Relaxed structures: amorphous Ge33As15Ga12S40

A learned potential made each cell by melting and quenching, and set its density. DFT then relaxed only the atoms.

A cell of the glass (As12Ga10Ge26S32), relaxed in r2SCAN-D3:
80
Lattice="12.4575 0 0 0 12.4575 0 0 0 12.4575" pbc="T T T"
Ge 2.146 5.449 0.154
Ge 6.413 10.552 0.291
As 0.246 7.068 0.418
Ga 5.424 2.22 0.585
As 7.718 8.492 0.664
Ge 8.253 12.318 0.78
As 4.241 6.58 0.91
S 11.221 1.605 1.01
As 6.009 4.503 1.12
As 11.894 10.037 1.248
S 1.861 3.517 1.447
Ge 3.073 8.863 1.368
S 4.597 10.527 1.637
Ge 12.006 3.853 1.994
S 9.115 5.714 2.124
S 1.995 0.151 2.401
As 12.076 7.948 2.632
S 5.078 1.247 2.713
Ga 12.317 0.687 2.811
As 8.487 2.249 2.881
Ge 7.616 7.201 3.097
Ge 7.479 4.544 3.279
Ge 2.923 2.126 3.392
As 1.801 8.582 3.568
S 11.555 11.432 4.141
Ga 6.872 1.134 4.248
S 12.249 2.559 4.157
Ge 1.909 6.04 4.158
S 9.079 8.066 4.619
S 8.176 11.572 4.561
Ge 10.03 2.255 4.738
S 4.173 5.808 4.68
Ga 0.952 10.329 5.108
S 5.49 9.329 5.262
S 9.469 4.171 5.614
Ga 7.758 9.511 5.623
Ge 10.028 12.351 5.744
S 2.685 11.68 5.849
S 0.777 5.831 6.143
Ga 4.832 7.295 6.169
S 5.931 1.188 6.358
Ge 4.41 3.089 6.388
S 12.258 9.367 6.879
Ge 4.376 10.465 7.155
S 6.672 6.403 7.283
Ga 1.163 7.511 7.486
Ge 1.454 0.286 7.64
S 3.357 8.311 7.637
Ge 7.814 0.969 7.821
Ga 9.798 4.026 7.816
S 8.365 9.721 7.858
Ge 10.589 10.836 7.923
Ge 5.843 4.449 8.139
S 2.991 2.151 8.167
S 10.014 6.265 8.201
S 11.498 2.677 8.328
S 7.763 3.166 8.676
Ga 8.262 7.625 9.011
S 2.461 11.644 9.515
S 0.928 6.823 9.697
Ge 3.979 0.831 9.758
Ge 6.386 0.13 9.863
Ge 2.105 4.732 10.087
Ga 11.204 6.333 10.197
Ge 12.42 3.297 10.332
S 10.361 8.432 10.361
As 5.188 4.627 10.533
S 5.901 10.497 10.522
Ge 11.658 11.457 10.507
As 4.663 7.035 10.936
Ge 7.107 7.139 11.179
S 9.411 11.378 11.26
S 10.814 4.479 11.395
Ge 0.076 1.113 11.615
As 7.472 4.731 11.634
S 7.164 1.328 11.713
S 3.468 1.791 11.799
As 1.213 9.275 12.178
Ge 9.892 9.389 12.328
Ge 2.139 12.291 12.413

A cell of the glass (As12Ga10Ge27S32), relaxed in r2SCAN-D3:
81
Lattice="12.5081 0 0 0 12.5081 0 0 0 12.5081" pbc="T T T"
S 10.29 11.451 0.265
Ge 2.663 8.595 0.497
As 4.697 0.806 0.665
As 1.715 4.661 0.745
S 9.885 7.745 0.987
Ge 2.032 10.913 1.168
As 0.964 6.957 1.265
As 6.516 11.783 1.27
Ge 5.383 3.033 1.358
S 4.662 8.174 1.519
Ge 10.518 2.851 1.772
Ge 8.649 4.457 1.894
Ga 3.215 0.153 2.444
Ge 0.262 3.569 2.452
Ge 3.39 3.965 2.459
S 0.292 10.452 2.484
Ga 5.343 10.117 2.68
S 10.144 0.916 2.809
Ga 8.979 8.144 2.988
Ge 7.078 3.006 3.086
Ge 2.017 2.106 3.461
S 9.298 5.939 3.508
Ge 1.746 6.56 3.547
S 3.753 5.709 3.823
S 7.006 8.956 3.931
S 3.846 11.148 4.142
Ge 8.345 1.111 4.202
S 0.168 5.065 4.174
S 10.25 9.429 4.423
Ge 1.393 10.826 4.465
S 6.346 4.342 4.801
As 1.406 8.41 5.133
S 9.566 3.021 5.285
Ga 8.33 9.77 5.693
Ge 8.548 5.108 5.823
Ga 11.574 8.101 5.806
As 12.005 0.507 5.874
Ge 1.47 2.085 5.936
S 4.707 7.995 6.447
S 5.438 1.078 6.569
Ge 11.002 5.838 6.665
S 8.662 11.697 6.742
Ga 5.766 3.36 6.812
Ge 10.75 2.351 7.14
Ge 0.204 4.029 7.132
S 3.783 4.477 7.172
Ge 2.751 8.671 7.162
S 8.179 8.088 7.262
Ge 3.258 1.031 7.393
S 11.653 9.525 7.619
Ge 12.497 11.692 7.83
As 2.457 11.154 7.971
Ga 6.978 12.358 8.05
S 7.425 4.157 8.157
Ga 6.111 8.452 8.157
S 5.541 10.654 8.586
S 10.506 6.311 8.908
Ga 10.059 8.551 8.926
Ge 8.965 2.632 8.973
S 1.981 7.684 9.025
Ge 3.253 4.019 9.274
S 0.858 3.956 9.429
S 11.425 0.115 9.466
S 3.5 1.772 9.536
S 7.746 0.961 9.819
As 3.687 11.094 10.194
As 5.425 7.45 10.364
S 8.626 9.361 10.381
Ge 3.308 8.639 10.593
Ge 11.971 5.536 10.653
Ge 9.989 3.874 10.94
S 12.016 9.038 11.001
As 4.34 5.352 11.17
Ga 11.978 11.352 11.25
As 6.193 3.701 11.586
S 1.568 12.005 11.744
S 6.166 10.652 11.855
As 8.118 5.201 12.076
Ge 10.102 9.407 12.08
S 10.72 2.149 12.171
Ge 6.625 8.407 12.461

A cell of the glass (As12Ga10Ge27S33), relaxed in r2SCAN-D3:
82
Lattice="12.5622 0 0 0 12.5622 0 0 0 12.5622" pbc="T T T"
Ga 12.441 8.383 0.026
S 9.972 12.369 0.062
S 11.973 4.938 0.51
Ge 10.124 7.747 0.504
S 7.117 9.995 0.543
S 8.229 4.457 0.569
Ge 1.798 2.433 0.655
Ge 11.865 2.694 0.717
Ga 5.266 8.689 1.1
As 2.843 0.361 1.609
S 1.325 7.803 1.796
S 7.71 1.575 1.929
As 0.792 11.634 1.953
S 2.295 4.269 2.062
Ge 9.672 0.527 2.2
Ga 0.516 5.721 2.348
Ga 7.933 5.858 2.283
As 5.633 6.716 2.524
S 9.425 7.52 2.593
S 4.385 10.032 2.666
Ge 5.405 12.167 2.804
As 11.139 2.322 3.048
As 9.357 10.999 3.328
Ge 1.573 9.545 3.539
S 5.062 2.867 3.63
Ge 3.972 5.082 3.581
Ge 0.475 0.88 3.723
Ga 7.46 2.591 3.917
S 8.506 4.577 4.242
S 11.846 9.049 4.36
Ge 7.37 11.882 4.435
S 12.344 5.313 4.513
Ge 6.209 7.915 4.792
S 3.865 12.214 4.822
Ga 10.898 11.03 5.201
Ge 3.98 1.88 5.329
S 1.835 2.489 5.251
S 7.695 1.227 5.629
Ge 1.93 4.876 5.603
S 0.043 12.434 5.647
Ga 11.709 7.236 5.669
S 4.064 8.623 5.902
S 5.948 5.952 6.307
S 7.025 10.588 6.273
Ga 8.178 5.342 6.427
Ge 4.836 10.73 6.374
S 9.503 7.327 6.466
Ge 10.645 2.389 6.638
S 4.805 2.359 7.32
S 0.768 7.328 7.327
S 10.163 10.775 7.306
Ge 4.25 6.995 7.751
Ge 10.138 0.344 8.04
As 9.097 3.821 8.155
Ge 1.633 5.263 8.162
As 0.029 2.483 8.302
As 3.279 1.118 8.449
Ge 4.252 11.422 8.604
Ga 9.993 7.669 8.782
S 2.32 10.232 9.043
S 8.07 0.381 9.056
Ge 12.386 8.583 9.073
As 6.263 10.51 9.592
Ge 10.253 5.39 9.657
As 11.889 0.665 9.792
As 12.486 4.408 9.774
Ge 5.309 8.288 9.929
S 9.107 9.504 9.87
Ge 8.193 2.338 10.06
Ge 4.22 1.616 10.658
S 0.579 7.245 10.744
S 6.143 2.795 11.001
S 6.808 7.024 11.082
Ge 2.597 10.311 11.25
S 2.808 3.181 11.373
Ge 10.416 1.681 11.451
Ge 8.321 8.587 11.73
Ge 6.614 11.876 11.748
S 3.775 8.402 11.811
Ga 9.828 5.563 12.093
S 0.55 10.546 12.118
As 4.026 12.13 12.109

A cell of the glass (As13Ga9Ge27S33), relaxed in r2SCAN-D3:
82
Lattice="12.566 0 0 0 12.566 0 0 0 12.566" pbc="T T T"
S 5.643 2.801 0.317
Ga 3.757 6.774 0.316
S 3.318 12.017 0.348
Ga 9.928 1.175 0.543
Ge 10.507 6.835 0.651
As 7.374 9.364 0.984
Ga 6.309 0.803 1.201
S 5.824 6.09 1.252
Ge 3.703 10.012 1.286
As 12.538 9.789 1.425
S 11.974 1.018 1.483
Ge 7.707 3.681 1.609
As 10.432 4.509 1.56
Ge 2.991 1.203 2.048
Ge 4.629 4.028 2.109
S 8.389 1.395 2.173
As 9.247 10.373 2.189
Ge 0.232 4.166 2.384
S 2.894 6.992 2.475
As 10.789 8.465 2.526
Ge 1.951 9.102 2.724
As 5.697 9.84 2.667
Ge 12.105 11.82 2.837
S 4.983 0.556 3.042
Ga 5.211 7.466 2.996
S 6.486 3.582 3.676
S 0.163 6.166 3.771
S 1.536 12.492 3.808
S 9.191 6.082 3.89
As 8.693 10.288 4.552
S 2.371 3.294 4.913
As 11.135 2.502 4.978
Ga 7.447 5.187 4.997
As 10.75 11.497 5.045
S 5.936 6.885 5.093
Ge 0.886 1.682 5.247
Ge 10.997 6.002 5.182
Ge 1.874 8.877 5.185
Ge 6.694 11.629 5.174
Ge 2.976 6.712 5.827
Ge 12.214 9.624 5.938
S 3.175 10.453 6.117
S 7.787 0.737 6.342
S 10.628 8.026 6.26
Ge 1.467 4.797 6.488
Ga 10.115 0.908 6.571
Ge 11.621 4.158 6.692
S 8.248 4.232 6.867
S 4.685 1.694 7.042
Ge 5.619 8.606 6.993
S 1.079 0.676 7.205
Ge 4.747 4.096 7.253
S 3.611 7.607 7.977
S 0.146 9.995 8.122
Ga 6.3 0.556 8.198
Ga 2.714 1.745 8.254
Ge 2.679 9.902 8.325
S 2.612 4.045 8.406
S 7.178 7.151 8.452
S 10.796 1.046 8.685
Ge 6.995 4.719 8.707
Ge 11.198 8.146 8.728
S 5.39 11.034 8.711
S 0.206 6.457 8.793
S 8.789 10.564 8.799
Ge 11.443 4.678 9.11
Ga 9.078 0.08 9.668
S 7.269 1.425 9.977
Ge 7.002 10.242 10.08
Ge 9.165 4.958 10.189
S 3.14 1.134 10.362
As 6.815 7.773 10.635
Ge 1.995 11.868 10.843
As 12.476 3.309 10.903
As 9.294 7.274 11.034
S 2.932 5.062 11.769
As 10.276 3.376 11.944
S 9.461 11.887 11.879
S 3.738 8.824 11.953
S 12.506 7.11 12.181
Ge 7.169 11.5 12.256
Ge 0.799 5.019 12.533

A cell of the glass (As12Ga10Ge27S32), relaxed in r2SCAN-D3:
81
Lattice="12.5081 0 0 0 12.5081 0 0 0 12.5081" pbc="T T T"
S 7.632 11.597 0.079
Ge 11.259 5.13 0.211
Ge 7.263 6.042 0.175
S 11.296 7.467 0.201
S 1.414 11.314 0.206
Ga 7.296 9.303 0.58
S 4.947 8.861 1.07
S 2.402 1.951 1.311
Ge 1.768 4.336 1.399
S 6.544 2.275 1.63
S 4.188 4.806 1.87
Ga 7.709 0.319 2.011
S 2.057 7.668 2.107
Ga 12.256 7.979 2.139
Ge 10.01 5.282 2.413
Ga 4.348 2.582 2.489
As 8.554 8.617 2.534
S 9.98 1.111 2.642
As 7.741 6.302 2.613
S 11.609 10.106 2.672
Ga 3.585 9.176 2.882
S 2.826 11.336 3.149
Ge 10.158 3.212 3.805
S 11.51 6.431 3.757
S 6.584 11.808 3.757
Ge 0.546 10.989 4.051
Ga 7.038 9.54 4.167
Ge 11.467 0.519 4.497
As 0.006 2.756 4.528
S 4.127 1.96 4.617
S 4.993 8.402 4.595
Ga 4.399 12.257 4.603
Ge 9.936 7.885 4.952
S 1.307 9.455 5.462
S 5.624 5.019 5.801
S 2.131 5.509 5.79
S 8.359 9.997 6.023
As 9.127 2.992 6.071
As 9.733 0.576 6.294
S 9.143 6.078 6.264
Ge 11.946 8.467 6.376
S 4.567 11.31 6.709
Ge 11.48 3.194 6.801
Ge 4.44 9.013 6.783
Ge 7.334 12.011 6.954
Ge 3.83 4.772 7.115
Ga 7.061 6.104 7.115
Ge 0.897 6.653 7.3
As 4.026 2.437 7.753
S 11.432 10.016 7.927
As 11.44 1.025 7.988
S 6.252 8.112 7.976
Ge 6.521 2.492 8.277
Ge 8.526 8.966 8.26
Ge 2.711 7.834 8.41
Ge 12.293 4.816 8.502
S 3.88 6.006 8.979
As 1.708 12.248 8.985
S 7.082 4.754 9.128
S 7.641 11.023 9.154
S 10.552 5.809 9.524
Ge 2.613 1.91 9.649
Ge 10.086 1.727 9.938
Ge 9.139 4.109 9.922
As 3.573 10.936 9.925
Ge 11.788 8.934 9.968
Ge 0.819 3.405 10.291
S 6.648 1.529 10.407
As 2.044 9.065 10.423
Ga 9.06 12.067 10.638
Ga 0.297 12.31 10.999
S 10.96 10.825 11.215
S 7.622 7.878 11.384
As 11.811 2.018 11.629
S 1.826 4.923 11.629
Ge 3.565 1.472 11.888
Ge 5.629 2.725 11.975
Ge 4.97 5.149 12.096
S 8.909 4.475 12.182
As 3.598 11.584 12.301
Ge 3.286 7.542 12.389

A cell of the glass (As12Ga10Ge27S33), relaxed in r2SCAN-D3:
82
Lattice="12.5622 0 0 0 12.5622 0 0 0 12.5622" pbc="T T T"
S 4.457 10.301 0.042
As 5.359 5.187 0.089
S 1.465 11.648 0.281
As 8.956 5.259 0.49
As 9.933 8.627 0.753
Ge 6.614 10.648 0.9
As 7.119 3.759 1.097
S 2.706 2.074 1.339
S 12.085 1.651 1.56
As 0.376 5.129 1.706
As 1.295 7.484 1.747
Ga 4.925 1.427 1.912
As 2.713 4.329 1.887
Ge 8.981 6.877 2.364
As 11.82 8.773 2.421
Ge 1.372 0.356 2.467
S 8.396 1.009 2.601
S 5.394 11.827 2.696
S 4.731 8.264 2.877
Ge 2.734 9.411 2.962
Ga 10.531 1.367 3.248
Ge 7.449 3.406 3.629
As 11.064 6.797 3.714
S 5.117 2.681 3.861
Ga 7.392 12.035 3.895
As 7.178 6.03 4.034
S 10.42 3.503 4.064
S 8.139 9.907 4.071
S 11.333 12.012 4.076
Ge 4.675 6.559 4.328
Ge 2.933 4.264 4.52
S 1.247 2.197 4.871
S 2.076 9.295 5.197
Ga 12.215 3.756 5.384
S 0.98 5.684 5.432
Ge 10.311 7.643 5.907
Ga 5.087 1.712 6.025
S 6.982 0.318 6.05
Ge 8.475 5.982 6.136
Ge 9.107 9.859 6.115
Ge 3.706 8.16 6.2
Ge 10.628 11.91 6.169
S 3.41 0.118 6.265
Ge 9.011 1.25 6.765
S 5.262 9.837 6.835
Ge 1.533 1.354 7.033
Ge 9.218 3.757 7.249
S 4.952 3.561 7.279
S 11.465 3.521 7.514
Ge 0.116 11.722 7.607
Ge 1.242 5.531 7.79
S 7.049 6.838 7.755
Ga 7.347 9.22 7.756
Ge 11.753 7.151 7.927
Ga 4.338 11.519 8.088
Ge 2.804 3.315 8.153
S 2.541 7.578 8.187
Ge 0.648 9.075 8.549
S 9.068 0.677 9.003
S 5.571 0.495 9.102
S 8.575 3.879 9.375
Ge 11.278 0 9.525
S 10.131 7.307 9.593
Ga 8.066 6.031 9.704
S 2.887 10.719 9.701
S 7.394 9.748 9.938
Ga 7.306 11.967 9.958
S 3.113 2.839 10.304
S 12.392 1.71 10.415
Ge 5.345 3.567 10.505
Ge 4.271 8.917 10.707
S 0.238 8.878 10.979
S 1.864 5.771 11.056
S 10.68 11.486 11.382
Ge 11.226 7.267 11.636
Ge 3.429 12.267 11.58
As 12.457 5.053 11.797
As 7.269 6.687 11.934
Ge 2.103 7.875 11.888
S 7.431 0.041 12.175
Ga 12.228 0.352 12.205
Ge 6.084 1.913 12.343
